Relaxed surfaces of Ca5Ni2Sb (I4/mcm)

Miller indices refer to the conventional cell with roughly a = 7.5 Å, c = 14.3 Å. A slab's termination, or an adsorbate's site, needn't be the most stable one. Unless it was free, the lattice is the bulk crystal's, which may come from another functional.

A (001) slab (20 Ca, 8 Ni and 4 Sb atoms), relaxed in PBEsol with the first 16 atoms held:
32
Lattice="7.5517 0 0 0 7.5517 0 0 0 27.9405" pbc="T T F"
Ca 0 0 11.164
Ni 4.587 0.811 11.164
Ni 0.811 2.965 11.164
Ca 3.776 3.776 11.164
Ni 6.741 4.587 11.164
Ni 2.965 6.741 11.164
Ca 2.463 1.313 13.122
Ca 6.238 2.463 13.122
Ca 1.313 5.089 13.122
Ca 5.089 6.238 13.122
Sb 0 0 14.818
Sb 3.776 3.776 14.818
Ca 5.089 1.313 16.514
Ca 1.313 2.463 16.514
Ca 6.238 5.089 16.514
Ca 2.463 6.238 16.514
Sb 0 0 7.964
Sb 3.776 3.776 7.964
Ca 2.446 1.33 9.127
Ca 6.221 2.446 9.127
Ca 1.33 5.106 9.127
Ca 5.106 6.221 9.127
Ca 0 0 18.341
Ca 3.776 3.776 18.341
Ni 2.951 0.824 18.529
Ni 6.727 2.951 18.529
Ni 0.824 4.6 18.529
Ni 4.6 6.727 18.529
Ca 5.115 1.339 20.328
Ca 1.339 2.437 20.328
Ca 6.213 5.115 20.328
Ca 2.437 6.213 20.328

A (001) slab (40 Ca, 16 Ni and 8 Sb atoms), relaxed in PBEsol:
64
Lattice="7.5517 0 0 0 15.1033 0 0 0 29.6364" pbc="T T F"
Sb 3.781 3.866 7.907
Sb 0.005 15.013 7.907
Ca 2.456 1.338 9.06
Ca 6.232 2.438 9.06
Ca 1.369 5.159 9.245
Ca 5.123 6.24 9.243
Ca 1.348 12.639 9.243
Ca 5.145 13.72 9.245
Ca 2.447 8.9 9.331
Ca 6.222 9.979 9.331
Ca 0.02 0.043 11.086
Ca 3.796 3.733 11.086
Ni 4.611 8.405 11.131
Ni 0.836 10.474 11.131
Ni 4.575 0.791 11.19
Ni 0.799 2.985 11.19
Ni 6.771 4.648 11.158
Ni 2.944 6.794 11.18
Ni 6.72 12.086 11.18
Ni 2.995 14.232 11.158
Ca 0.005 7.546 11.354
Ca 3.78 11.333 11.354
Ca 2.468 1.306 13.093
Ca 6.244 2.47 13.093
Ca 1.313 5.026 13.123
Ca 5.052 6.21 13.116
Ca 1.276 12.669 13.116
Ca 5.089 13.853 13.123
Ca 2.513 8.818 13.163
Ca 6.289 10.061 13.163
Sb 0 0.03 14.818
Sb 3.776 3.746 14.818
Sb 0 7.525 14.818
Sb 3.776 11.354 14.818
Ca 5.084 1.306 16.544
Ca 1.308 2.47 16.544
Ca 6.239 5.026 16.514
Ca 2.499 6.21 16.52
Ca 5.038 8.818 16.474
Ca 1.263 10.061 16.474
Ca 6.275 12.669 16.52
Ca 2.463 13.853 16.514
Ca 7.547 7.546 18.283
Ca 3.771 11.333 18.283
Ni 2.977 0.791 18.446
Ni 6.753 2.985 18.446
Ni 0.781 4.648 18.478
Ni 4.608 6.794 18.456
Ni 2.94 8.405 18.506
Ni 6.716 10.474 18.506
Ni 0.832 12.086 18.456
Ni 4.557 14.232 18.478
Ca 7.532 0.043 18.55
Ca 3.756 3.733 18.55
Ca 5.105 8.9 20.305
Ca 1.329 9.979 20.305
Ca 6.182 5.159 20.391
Ca 2.428 6.24 20.393
Ca 6.204 12.639 20.393
Ca 2.407 13.72 20.391
Ca 5.095 1.338 20.576
Ca 1.319 2.438 20.576
Sb 3.771 3.866 21.73
Sb 7.547 15.013 21.73

A (112) slab (30 Ca, 12 Ni and 6 Sb atoms), relaxed in PBEsol:
48
Lattice="9.0512 0 0 0 10.6796 0 0 0 27.9547" pbc="T T F"
Ca 5.779 0.076 7.643
Ca 7.649 7.791 8.213
Ca 3.224 6.047 8.492
Ca 2.653 9.82 8.677
Ni 5.015 8.258 8.928
Sb 8.704 0.04 9.325
Ca 6.989 2.875 9.44
Sb 0.012 5.351 9.627
Ni 4.398 1.41 9.745
Ca 1.74 2.61 9.912
Ni 4.351 3.714 9.884
Ni 3.607 8.008 10.695
Ca 5.91 6.099 10.786
Ca 5.958 9.909 10.873
Ca 0.712 8.047 11.293
Ca 2.719 5.325 11.778
Ca 2.86 0.021 11.985
Ca 4.817 2.691 12.381
Ca 8.671 0.843 12.693
Ca 8.667 4.542 12.812
Ni 1.845 2.64 13.05
Ca 3.842 7.976 13.668
Sb 5.701 5.357 13.977
Ni 1.175 6.894 13.977
Ni 1.175 9.195 13.977
Sb 5.701 10.671 13.977
Ca 7.56 7.976 14.287
Ni 0.506 2.64 14.905
Ca 2.735 4.542 15.143
Ca 2.731 0.843 15.262
Ca 6.585 2.691 15.574
Ca 8.542 0.021 15.969
Ca 8.683 5.325 16.176
Ca 1.639 8.047 16.661
Ca 5.445 9.909 17.082
Ca 5.492 6.099 17.169
Ni 7.795 8.008 17.26
Ca 0.611 2.61 18.043
Ni 7.051 3.714 18.071
Ni 7.004 1.41 18.209
Sb 2.339 5.351 18.327
Ca 4.413 2.875 18.514
Sb 2.698 0.04 18.63
Ni 6.387 8.258 19.027
Ca 8.749 9.82 19.278
Ca 8.178 6.047 19.463
Ca 3.753 7.791 19.741
Ca 5.623 0.076 20.312

A (105) slab (40 Ca, 16 Ni and 8 Sb atoms), relaxed in PBEsol with the first 26 atoms held:
64
Lattice="7.5517 0 0 -3.7758 20.2443 0 0 0 27.9582" pbc="T T F"
Ni 2.965 4.52 11.881
Ca -1.313 18.996 12.014
Sb 0 13.638 12.27
Ca -1.313 8.28 12.525
Ni 6.741 2.512 12.658
Ca 2.463 7.208 12.94
Ca 3.776 1.755 12.951
Ca 1.313 16.547 12.962
Ni 0.811 0.999 13.244
Ca -2.463 15.475 13.377
Sb 3.776 10.117 13.633
Ca 5.089 4.759 13.888
Ni 0.811 19.235 14.022
Ca 1.313 3.687 14.303
Ca 2.463 13.026 14.325
Ca 3.776 18.478 14.314
Ni -0.811 17.722 14.607
Ca -1.313 11.954 14.74
Sb 0 6.596 14.996
Ca 6.238 1.238 15.251
Ni 2.965 15.714 15.385
Ca 2.463 0.166 15.666
Ca 1.313 9.504 15.688
Ca 0 14.957 15.677
Ni 4.587 14.201 15.97
Ca 5.089 8.433 16.103
Ca 4.944 10.507 7.645
Ca 1.325 9.318 8.052
Ca 0.054 12.391 8.697
Ni 4.671 12.988 8.897
Ca 6.163 6.924 8.961
Ni 2.883 11.517 9.285
Ca 2.42 5.863 9.411
Ni -0.853 9.591 9.808
Ca -1.568 15.301 9.827
Ca 5.11 3.393 10.318
Ca 2.59 14.291 10.262
Ca 3.757 8.877 10.39
Ni 0.77 8.014 10.479
Ca 1.292 2.338 10.764
Sb 3.782 17.163 11.04
Ni 4.602 6.051 11.242
Ca 5.137 11.819 11.187
Ca 1.254 10.745 11.534
Ca 2.481 20.01 11.596
Ca -0.014 5.333 11.714
Sb 3.776 3.07 16.166
Ni 0.765 12.098 16.699
Ca 1.356 17.973 16.711
Ca 2.577 5.899 16.998
Ca 3.783 11.435 17.067
Ca -2.44 16.957 17.116
Sb 3.796 19.707 17.304
Ni -0.79 10.535 17.41
Ca 5.937 4.86 17.491
Ni 2.855 8.605 17.937
Ca 2.456 14.372 18.079
Ni 4.659 7.189 18.357
Ca 0.023 7.812 18.465
Ca -1.33 13.339 18.465
Sb 0.017 16.057 18.66
Ca 1.329 10.84 19.302
Ca 4.903 9.647 19.737
Sb 3.783 12.425 20.097

A (102) slab (40 Ca, 16 Ni and 8 Sb atoms), relaxed in PBEsol:
64
Lattice="7.5517 0 0 0 21.0179 0 0 0 24.0255" pbc="T T F"
Ca 2.599 8.176 7.612
Ca 4.953 18.685 7.612
Ca 5.947 3.046 7.815
Ca 1.604 13.555 7.815
Ni 4.691 0.519 7.885
Ca 7.499 10.424 7.912
Ni 2.86 11.028 7.885
Ca 0.053 20.933 7.912
Sb 3.775 5.265 8.199
Sb 3.776 15.773 8.199
Ca 6.18 7.307 8.421
Ca 1.372 17.816 8.421
Ca 2.609 2.296 8.637
Ca 4.943 12.805 8.637
Ni 4.638 9.869 8.801
Ni 2.914 20.378 8.801
Ni 0.785 8.393 9.98
Ni 6.767 18.902 9.98
Ca 1.337 5.524 10.199
Ca 6.215 16.033 10.199
Ca 5.176 0.368 10.449
Ca 2.375 10.877 10.449
Sb 0.019 2.613 10.604
Sb 7.533 13.122 10.604
Ca 3.801 7.782 10.734
Ca 3.75 18.291 10.734
Ca 5.074 4.675 11.068
Ca 2.478 15.184 11.068
Ni 6.746 7.244 11.201
Ca 6.236 10.121 11.152
Ni 0.805 17.753 11.201
Ca 1.315 20.63 11.152
Ni 2.971 5.634 12.825
Ni 4.581 16.143 12.825
Ca 2.46 2.757 12.873
Ca 5.091 13.266 12.873
Ca 1.298 8.203 12.957
Ca 6.253 18.712 12.957
Ca 0.025 5.096 13.292
Ca 7.526 15.605 13.292
Sb 3.795 10.265 13.421
Sb 3.757 20.774 13.421
Ca 6.151 2.001 13.577
Ca 1.401 12.51 13.577
Ca 5.113 7.354 13.826
Ca 2.439 17.863 13.826
Ni 4.561 4.485 14.045
Ni 2.991 14.994 14.045
Ni 0.862 3.009 15.225
Ni 6.69 13.518 15.225
Ca 1.167 0.073 15.388
Ca 6.385 10.582 15.388
Ca 2.404 5.571 15.605
Ca 5.148 16.08 15.605
Sb 0 7.613 15.826
Sb 0 18.122 15.826
Ni 6.636 1.85 16.141
Ca 3.723 2.454 16.113
Ni 0.916 12.359 16.141
Ca 3.828 12.963 16.113
Ca 2.172 9.832 16.21
Ca 5.38 20.341 16.21
Ca 6.375 4.702 16.413
Ca 1.177 15.211 16.413
